Relaxed structures: K2As3

In K2As3, one K atom in 12 (8-fold site) was replaced by Rb or Ba. All runs used one cell of 30 atoms, in which the atoms and the lattice relaxed.

K2As3 (Fmmm), relaxed in SOGGA (VASP):
{"group": "Fmmm", "cell": {"a": 8.491, "b": 9.842, "c": 14.556}, "sites": [["As", "8i", 0, 0, 0.3352], ["As", "16n", 0.2452, 0, 0.4176], ["K", "8f", 0.25, 0.25, 0.25], ["K", "8h", 0, 0.2488, 0.5]]}

K2As3 (Fmmm), relaxed in r2SCAN+D3(BJ) (our DFT code):
{"group": "Fmmm", "cell": {"a": 8.579, "b": 9.766, "c": 14.619}, "sites": [["As", "8i", 0, 0, 0.3364], ["As", "16n", 0.2413, 0, 0.4184], ["K", "8f", 0.25, 0.25, 0.25], ["K", "8h", 0, 0.2455, 0]]}

K2As3 (Fmmm), relaxed in HSE06 (our DFT code):
{"group": "Fmmm", "cell": {"a": 8.851, "b": 9.885, "c": 14.952}, "sites": [["As", "8i", 0, 0, 0.3401], ["As", "16n", 0.2334, 0, 0.4203], ["K", "8f", 0.25, 0.25, 0.25], ["K", "8h", 0, 0.2435, 0]]}

Rb substituting for K (8-fold site) in K2As3 (Fmmm), 1 in 12, relaxed in r2SCAN (our DFT code):
{"group": "F222", "cell": {"a": 9.846, "b": 14.98, "c": 26.272}, "sites": [["As", "8f", 0, 0.1603, 0], ["As", "16k", 0.0001, 0.0799, 0.9211], ["As", "16k", 0.0003, 0.0799, 0.5866], ["As", "16k", 0.0022, 0.0796, 0.7445], ["As", "16k", 0.0029, 0.1596, 0.6655], ["K", "4d", 0.25, 0.25, 0.75], ["K", "8e", 0.2448, 0, 0.5], ["K", "8h", 0.25, 0.25, 0.0828], ["K", "8h", 0.25, 0.25, 0.5829], ["K", "16k", 0.2438, 0.0007, 0.1663], ["Rb", "4c", 0.25, 0.25, 0.25]]}

Rb substituting for K (8-fold site) in K2As3 (Fmmm), 1 in 12, relaxed in PBEsol (our DFT code):
{"group": "F222", "cell": {"a": 9.843, "b": 14.763, "c": 25.713}, "sites": [["As", "8f", 0, 0.1628, 0], ["As", "16k", 0.0002, 0.0813, 0.0808], ["As", "16k", 0.0012, 0.1621, 0.6654], ["As", "16k", 0.0017, 0.0812, 0.5845], ["As", "16k", 0.0033, 0.081, 0.7464], ["K", "4d", 0.25, 0.25, 0.75], ["K", "8e", 0.2498, 0, 0], ["K", "8h", 0.25, 0.25, 0.0825], ["K", "8h", 0.25, 0.25, 0.5831], ["K", "16k", 0.2489, 0.0007, 0.1662], ["Rb", "4c", 0.25, 0.25, 0.25]]}

Rb substituting for K (8-fold site) in K2As3 (Fmmm), 1 in 12, relaxed in SOGGA (VASP):
{"group": "F222", "cell": {"a": 9.86, "b": 14.7, "c": 25.479}, "sites": [["As", "8f", 0, 0.1634, 0], ["As", "16k", 0.0002, 0.0816, 0.5836], ["As", "16k", 0.0003, 0.0817, 0.9183], ["As", "16k", 0.0023, 0.0814, 0.7473], ["As", "16k", 0.0026, 0.1627, 0.6654], ["K", "4d", 0.25, 0.25, 0.75], ["K", "8e", 0.2479, 0, 0], ["K", "8h", 0.25, 0.25, 0.0828], ["K", "8h", 0.25, 0.25, 0.5829], ["K", "16k", 0.2491, 0.0007, 0.3338], ["Rb", "4c", 0.25, 0.25, 0.25]]}

Rb substituting for K (8-fold site) in K2As3 (Fmmm), 1 in 12, relaxed in r2SCAN+D3(BJ) (our DFT code):
{"group": "F222", "cell": {"a": 9.798, "b": 14.752, "c": 25.729}, "sites": [["As", "8f", 0, 0.1623, 0], ["As", "16k", 0.0004, 0.081, 0.585], ["As", "16k", 0.0004, 0.081, 0.9195], ["As", "16k", 0.0028, 0.0807, 0.7461], ["As", "16k", 0.0033, 0.1616, 0.6655], ["K", "4d", 0.25, 0.25, 0.75], ["K", "8e", 0.2467, 0, 0.5], ["K", "8h", 0.25, 0.25, 0.0829], ["K", "8h", 0.25, 0.25, 0.5829], ["K", "16k", 0.2455, 0.0009, 0.1663], ["Rb", "4c", 0.25, 0.25, 0.25]]}

Rb substituting for K (8-fold site) in K2As3 (Fmmm), 1 in 12, relaxed in HSE06 (our DFT code):
{"group": "F222", "cell": {"a": 9.91, "b": 15.088, "c": 26.555}, "sites": [["As", "8f", 0, 0.1586, 0], ["As", "16k", 0, 0.0791, 0.0778], ["As", "16k", 0.0003, 0.079, 0.5877], ["As", "16k", 0.002, 0.0788, 0.7434], ["As", "16k", 0.0025, 0.1581, 0.6655], ["K", "4d", 0.25, 0.25, 0.75], ["K", "8e", 0.2445, 0, 0.5], ["K", "8h", 0.25, 0.25, 0.0826], ["K", "8h", 0.25, 0.25, 0.583], ["K", "16k", 0.2437, 0.0005, 0.1662], ["Rb", "4c", 0.25, 0.25, 0.25]]}

Ba substituting for K (8-fold site) in K2As3 (Fmmm), 1 in 12, relaxed in r2SCAN (our DFT code):
{"group": "F222", "cell": {"a": 9.706, "b": 14.792, "c": 26.503}, "sites": [["As", "8f", 0, 0.1621, 0], ["As", "16k", 0, 0.0809, 0.9217], ["As", "16k", 0.0025, 0.0828, 0.2542], ["As", "16k", 0.0029, 0.1655, 0.3326], ["As", "16k", 0.0066, 0.0811, 0.4102], ["Ba", "4c", 0.25, 0.25, 0.25], ["K", "4d", 0.25, 0.25, 0.75], ["K", "8e", 0.2417, 0, 0.5], ["K", "8h", 0.25, 0.25, 0.0805], ["K", "8h", 0.25, 0.25, 0.5829], ["K", "16k", 0.2426, 0.0047, 0.833]]}

Ba substituting for K (8-fold site) in K2As3 (Fmmm), 1 in 12, relaxed in PBEsol (our DFT code):
{"group": "F222", "cell": {"a": 9.655, "b": 14.597, "c": 26.134}, "sites": [["As", "8f", 0, 0.1646, 0], ["As", "16k", 0.0001, 0.0822, 0.0796], ["As", "16k", 0.0024, 0.0843, 0.2527], ["As", "16k", 0.0046, 0.1679, 0.3323], ["As", "16k", 0.0066, 0.0822, 0.4109], ["Ba", "4c", 0.25, 0.25, 0.25], ["K", "4d", 0.25, 0.25, 0.75], ["K", "8e", 0.2457, 0, 0.5], ["K", "8h", 0.25, 0.25, 0.0805], ["K", "8h", 0.25, 0.25, 0.583], ["K", "16k", 0.2463, 0.0047, 0.8327]]}

Ba substituting for K (8-fold site) in K2As3 (Fmmm), 1 in 12, relaxed in SOGGA (VASP):
{"group": "F222", "cell": {"a": 9.661, "b": 14.524, "c": 25.963}, "sites": [["As", "8f", 0, 0.1654, 0], ["As", "16k", 0.0001, 0.0826, 0.0802], ["As", "16k", 0.0027, 0.0847, 0.2521], ["As", "16k", 0.0046, 0.1687, 0.3322], ["As", "16k", 0.0066, 0.0826, 0.4114], ["Ba", "4c", 0.25, 0.25, 0.25], ["K", "4d", 0.25, 0.25, 0.75], ["K", "8e", 0.2472, 0, 0.5], ["K", "8h", 0.25, 0.25, 0.0805], ["K", "8h", 0.25, 0.25, 0.5831], ["K", "16k", 0.2479, 0.0046, 0.8326]]}

Ba substituting for K (8-fold site) in K2As3 (Fmmm), 1 in 12, relaxed in r2SCAN+D3(BJ) (our DFT code):
{"group": "F222", "cell": {"a": 9.7, "b": 14.575, "c": 25.805}, "sites": [["As", "8f", 0, 0.164, 0], ["As", "16k", 0.0002, 0.0819, 0.0804], ["As", "16k", 0.0012, 0.1667, 0.3329], ["As", "16k", 0.0029, 0.0833, 0.252], ["As", "16k", 0.0064, 0.0822, 0.4131], ["Ba", "4c", 0.25, 0.25, 0.25], ["K", "4d", 0.25, 0.25, 0.75], ["K", "8e", 0.245, 0, 0.5], ["K", "8h", 0.25, 0.25, 0.0807], ["K", "8h", 0.25, 0.25, 0.5831], ["K", "16k", 0.2456, 0.0047, 0.8332]]}

Ba substituting for K (8-fold site) in K2As3 (Fmmm), 1 in 12, relaxed in HSE06 (our DFT code):
{"group": "F222", "cell": {"a": 9.775, "b": 14.802, "c": 26.806}, "sites": [["As", "8f", 0, 0.1612, 0], ["As", "16k", 0.0003, 0.0805, 0.9228], ["As", "16k", 0.0021, 0.1646, 0.3321], ["As", "16k", 0.0054, 0.0822, 0.2547], ["As", "16k", 0.0089, 0.0806, 0.4088], ["Ba", "4c", 0.25, 0.25, 0.25], ["K", "4d", 0.25, 0.25, 0.75], ["K", "8e", 0.2415, 0, 0.5], ["K", "8h", 0.25, 0.25, 0.081], ["K", "8h", 0.25, 0.25, 0.5829], ["K", "16k", 0.2423, 0.0055, 0.8327]]}
